Relaxed structures from a DFT study of CCHCHCHCC adsorbed on Ru(0001)

They can include metastable forms and reference structures, such as a clean host or a free molecule. Learned potentials proposed many of the starting structures, and made any amorphous part.

A slab (C6H3Ru64), relaxed in rev-vdW-DF2 with the first 32 atoms held:
73
Lattice="10.8425 0 0 -5.4212 9.3898 0 0 0 25" pbc="T T F"
Ru 0 1.565 6
Ru 2.711 1.565 6
Ru 5.421 1.565 6
Ru 8.132 1.565 6
Ru -1.355 3.912 6
Ru 1.355 3.912 6
Ru 4.066 3.912 6
Ru 6.777 3.912 6
Ru -2.711 6.26 6
Ru 0 6.26 6
Ru 2.711 6.26 6
Ru 5.421 6.26 6
Ru -4.066 8.607 6
Ru -1.355 8.607 6
Ru 1.355 8.607 6
Ru 4.066 8.607 6
Ru 1.355 0.783 8.138
Ru 4.066 0.783 8.138
Ru 6.777 0.783 8.138
Ru 9.487 0.783 8.138
Ru 0 3.13 8.138
Ru 2.711 3.13 8.138
Ru 5.421 3.13 8.138
Ru 8.132 3.13 8.138
Ru -1.355 5.477 8.138
Ru 1.355 5.477 8.138
Ru 4.066 5.477 8.138
Ru 6.777 5.477 8.138
Ru -2.711 7.825 8.138
Ru 0 7.825 8.138
Ru 2.711 7.825 8.138
Ru 5.421 7.825 8.138
Ru 0.013 6.252 10.236
Ru -4.067 8.608 10.234
Ru 0.018 1.544 10.284
Ru 2.711 1.557 10.281
Ru 5.432 1.565 10.264
Ru 8.133 1.564 10.264
Ru -1.347 3.891 10.264
Ru 1.356 3.926 10.285
Ru 4.065 3.913 10.276
Ru 6.781 3.903 10.264
Ru -2.716 6.246 10.278
Ru 2.699 6.252 10.285
Ru 5.428 6.263 10.281
Ru -1.346 8.619 10.278
Ru 1.378 8.61 10.265
Ru 4.093 8.603 10.285
Ru 4.104 0.846 12.337
Ru 6.79 0.777 12.328
Ru 9.463 0.796 12.33
Ru 0.008 3.061 12.334
Ru 2.688 3.145 12.342
Ru 5.418 3.131 12.322
Ru 8.143 3.121 12.328
Ru 6.74 5.412 12.336
Ru 4.041 5.489 12.342
Ru 2.774 7.852 12.334
Ru 1.376 0.823 12.412
Ru -1.472 5.39 12.357
Ru -2.586 7.753 12.397
Ru 5.396 7.786 12.411
Ru 0.017 7.97 12.358
Ru 1.364 5.472 12.454
C -0.111 6.324 13.531
C -3.947 8.539 13.628
C -1.303 7.005 13.993
C -3.885 8.489 15.031
C -1.71 7.226 15.335
H -4.702 8.957 15.592
C -2.857 7.884 15.781
H -1.042 6.833 16.11
H -2.974 7.94 16.867

A slab (C6H3Ru64), relaxed in rev-vdW-DF2 with the first 32 atoms held:
73
Lattice="10.8425 0 0 -5.4212 9.3898 0 0 0 25" pbc="T T F"
Ru 0 1.565 6
Ru 2.711 1.565 6
Ru 5.421 1.565 6
Ru 8.132 1.565 6
Ru -1.355 3.912 6
Ru 1.355 3.912 6
Ru 4.066 3.912 6
Ru 6.777 3.912 6
Ru -2.711 6.26 6
Ru 0 6.26 6
Ru 2.711 6.26 6
Ru 5.421 6.26 6
Ru -4.066 8.607 6
Ru -1.355 8.607 6
Ru 1.355 8.607 6
Ru 4.066 8.607 6
Ru 1.355 0.783 8.138
Ru 4.066 0.783 8.138
Ru 6.777 0.783 8.138
Ru 9.487 0.783 8.138
Ru 0 3.13 8.138
Ru 2.711 3.13 8.138
Ru 5.421 3.13 8.138
Ru 8.132 3.13 8.138
Ru -1.355 5.477 8.138
Ru 1.355 5.477 8.138
Ru 4.066 5.477 8.138
Ru 6.777 5.477 8.138
Ru -2.711 7.825 8.138
Ru 0 7.825 8.138
Ru 2.711 7.825 8.138
Ru 5.421 7.825 8.138
Ru 2.73 1.566 10.245
Ru 8.136 1.572 10.23
Ru 5.423 6.24 10.249
Ru 0.017 1.576 10.278
Ru 5.425 1.564 10.274
Ru -1.356 3.896 10.277
Ru 1.369 3.913 10.278
Ru 4.059 3.914 10.276
Ru 6.798 3.903 10.276
Ru -2.71 6.256 10.27
Ru 0.007 6.253 10.267
Ru 2.72 6.268 10.282
Ru -4.055 8.607 10.265
Ru -1.356 8.607 10.272
Ru 1.362 8.588 10.272
Ru 4.062 8.606 10.253
Ru 6.708 0.742 12.349
Ru 4.051 0.782 12.322
Ru 2.713 3.119 12.326
Ru 0.036 3.194 12.338
Ru 5.383 3.153 12.324
Ru 4.07 5.449 12.321
Ru -1.366 5.462 12.335
Ru 1.349 5.469 12.329
Ru 6.784 5.459 12.328
Ru -2.684 7.796 12.333
Ru -0.04 7.793 12.322
Ru 5.418 7.822 12.342
Ru 1.377 0.783 12.417
Ru 9.522 0.766 12.424
Ru 8.116 3.195 12.43
Ru 2.668 7.776 12.48
C 8.119 1.595 13.612
C 0.25 0.041 13.85
C 4.508 8.804 14.061
C 7.283 0.832 14.481
C 3.363 8.151 14.617
C 2.113 8.814 14.729
H 6.513 1.312 15.093
H 3.502 7.212 15.16
H 1.325 8.269 15.256

A slab (C6H3Ru64), relaxed in rev-vdW-DF2 with the first 32 atoms held:
73
Lattice="10.8425 0 0 -5.4212 9.3898 0 0 0 25" pbc="T T F"
Ru 0 1.565 6
Ru 2.711 1.565 6
Ru 5.421 1.565 6
Ru 8.132 1.565 6
Ru -1.355 3.912 6
Ru 1.355 3.912 6
Ru 4.066 3.912 6
Ru 6.777 3.912 6
Ru -2.711 6.26 6
Ru 0 6.26 6
Ru 2.711 6.26 6
Ru 5.421 6.26 6
Ru -4.066 8.607 6
Ru -1.355 8.607 6
Ru 1.355 8.607 6
Ru 4.066 8.607 6
Ru 1.355 0.783 8.138
Ru 4.066 0.783 8.138
Ru 6.777 0.783 8.138
Ru 9.487 0.783 8.138
Ru 0 3.13 8.138
Ru 2.711 3.13 8.138
Ru 5.421 3.13 8.138
Ru 8.132 3.13 8.138
Ru -1.355 5.477 8.138
Ru 1.355 5.477 8.138
Ru 4.066 5.477 8.138
Ru 6.777 5.477 8.138
Ru -2.711 7.825 8.138
Ru 0 7.825 8.138
Ru 2.711 7.825 8.138
Ru 5.421 7.825 8.138
Ru 5.424 1.55 10.245
Ru -2.693 6.256 10.231
Ru 2.708 6.268 10.249
Ru 0.006 1.561 10.267
Ru 2.725 1.566 10.273
Ru 8.14 1.554 10.277
Ru -1.359 3.921 10.279
Ru 1.364 3.915 10.271
Ru 4.073 3.903 10.268
Ru 6.787 3.895 10.273
Ru -0.003 6.251 10.277
Ru 5.436 6.262 10.251
Ru -4.072 8.611 10.274
Ru -1.345 8.608 10.273
Ru 1.373 8.611 10.276
Ru 4.082 8.596 10.284
Ru 1.359 0.835 12.325
Ru 4.083 0.795 12.324
Ru 6.775 0.786 12.322
Ru 9.491 0.796 12.325
Ru -0.01 3.144 12.334
Ru 2.677 3.119 12.333
Ru 8.169 3.069 12.337
Ru 1.341 5.482 12.328
Ru 4.073 5.481 12.344
Ru 0.048 7.849 12.325
Ru 2.689 7.835 12.323
Ru -2.703 7.905 12.346
Ru 5.414 3.114 12.419
Ru -1.282 5.462 12.424
Ru 6.749 5.455 12.423
Ru 5.411 7.883 12.476
C -2.668 6.254 13.608
C 5.333 4.463 13.854
C 5.383 5.784 14.062
C -2.908 7.358 14.48
C 5.391 7.103 14.615
C -4.249 7.85 14.727
H -2.103 7.783 15.088
H 4.509 7.454 15.158
H -4.323 8.807 15.251

A slab (C6H3Ru64), relaxed in rev-vdW-DF2 with the first 32 atoms held:
73
Lattice="10.8425 0 0 -5.4212 9.3898 0 0 0 25" pbc="T T F"
Ru 0 1.565 6
Ru 2.711 1.565 6
Ru 5.421 1.565 6
Ru 8.132 1.565 6
Ru -1.355 3.912 6
Ru 1.355 3.912 6
Ru 4.066 3.912 6
Ru 6.777 3.912 6
Ru -2.711 6.26 6
Ru 0 6.26 6
Ru 2.711 6.26 6
Ru 5.421 6.26 6
Ru -4.066 8.607 6
Ru -1.355 8.607 6
Ru 1.355 8.607 6
Ru 4.066 8.607 6
Ru 1.355 0.783 8.138
Ru 4.066 0.783 8.138
Ru 6.777 0.783 8.138
Ru 9.487 0.783 8.138
Ru 0 3.13 8.138
Ru 2.711 3.13 8.138
Ru 5.421 3.13 8.138
Ru 8.132 3.13 8.138
Ru -1.355 5.477 8.138
Ru 1.355 5.477 8.138
Ru 4.066 5.477 8.138
Ru 6.777 5.477 8.138
Ru -2.711 7.825 8.138
Ru 0 7.825 8.138
Ru 2.711 7.825 8.138
Ru 5.421 7.825 8.138
Ru 8.145 1.563 10.239
Ru 0.002 6.255 10.238
Ru -1.372 8.618 10.234
Ru 0.004 1.564 10.28
Ru 2.723 1.561 10.27
Ru 5.42 1.563 10.261
Ru -1.364 3.915 10.284
Ru 1.364 3.912 10.278
Ru 4.066 3.913 10.272
Ru 6.795 3.904 10.27
Ru -2.693 6.247 10.273
Ru 2.722 6.253 10.271
Ru 5.429 6.256 10.269
Ru -4.069 8.606 10.273
Ru 1.353 8.593 10.284
Ru 4.062 8.602 10.28
Ru 1.373 0.785 12.335
Ru 4.079 0.762 12.323
Ru 6.76 0.764 12.346
Ru 0.043 3.104 12.321
Ru 2.714 3.127 12.328
Ru 5.399 3.146 12.32
Ru 6.816 5.448 12.335
Ru 4.103 5.457 12.327
Ru -2.732 7.836 12.318
Ru 5.436 7.825 12.327
Ru 9.593 0.74 12.38
Ru 8.121 3.198 12.438
Ru 1.435 5.409 12.367
Ru -1.394 5.452 12.441
Ru -0.02 7.878 12.363
Ru 2.745 7.809 12.511
C 8.211 1.586 13.601
C 0.004 6.155 13.679
C 0.908 7.127 14.033
C 7.483 0.662 14.413
C 2.739 8.74 14.609
C 2.127 7.459 14.685
H 6.717 0.979 15.133
H 3.738 8.794 15.059
H 2.646 6.668 15.237

A slab (C6H3Ru64), relaxed in rev-vdW-DF2 with the first 32 atoms held:
73
Lattice="10.8425 0 0 -5.4212 9.3898 0 0 0 25" pbc="T T F"
Ru 0 1.565 6
Ru 2.711 1.565 6
Ru 5.421 1.565 6
Ru 8.132 1.565 6
Ru -1.355 3.912 6
Ru 1.355 3.912 6
Ru 4.066 3.912 6
Ru 6.777 3.912 6
Ru -2.711 6.26 6
Ru 0 6.26 6
Ru 2.711 6.26 6
Ru 5.421 6.26 6
Ru -4.066 8.607 6
Ru -1.355 8.607 6
Ru 1.355 8.607 6
Ru 4.066 8.607 6
Ru 1.355 0.783 8.138
Ru 4.066 0.783 8.138
Ru 6.777 0.783 8.138
Ru 9.487 0.783 8.138
Ru 0 3.13 8.138
Ru 2.711 3.13 8.138
Ru 5.421 3.13 8.138
Ru 8.132 3.13 8.138
Ru -1.355 5.477 8.138
Ru 1.355 5.477 8.138
Ru 4.066 5.477 8.138
Ru 6.777 5.477 8.138
Ru -2.711 7.825 8.138
Ru 0 7.825 8.138
Ru 2.711 7.825 8.138
Ru 5.421 7.825 8.138
Ru 8.118 1.571 10.235
Ru -4.061 8.599 10.247
Ru 0.018 1.562 10.27
Ru 2.719 1.565 10.276
Ru 5.438 1.561 10.278
Ru -1.356 3.906 10.276
Ru 1.364 3.913 10.271
Ru 4.061 3.916 10.27
Ru 6.786 3.892 10.28
Ru -2.714 6.262 10.279
Ru 0.001 6.26 10.274
Ru 2.713 6.251 10.27
Ru 5.433 6.259 10.273
Ru -1.364 8.605 10.276
Ru 1.357 8.613 10.271
Ru 4.076 8.584 10.26
Ru 4.114 0.807 12.332
Ru 9.523 0.768 12.311
Ru 2.717 3.142 12.332
Ru 5.382 3.149 12.328
Ru 0.04 3.158 12.329
Ru 6.78 5.427 12.335
Ru -1.372 5.478 12.34
Ru 1.353 5.483 12.329
Ru 4.082 5.492 12.337
Ru -0.019 7.843 12.338
Ru 2.727 7.779 12.327
Ru 6.723 0.737 12.422
Ru 1.381 0.865 12.393
Ru 8.136 3.195 12.415
Ru -2.659 7.793 12.417
Ru 5.342 7.777 12.411
C -4.128 8.598 13.59
C 8.099 1.556 13.656
C 9.243 1.132 14.283
C 1.428 0.126 14.685
H 2.447 0.166 15.089
C 9.977 1.073 15.459
C 0.473 0.709 15.577
H 9.491 1.449 16.367
H 0.912 0.958 16.549
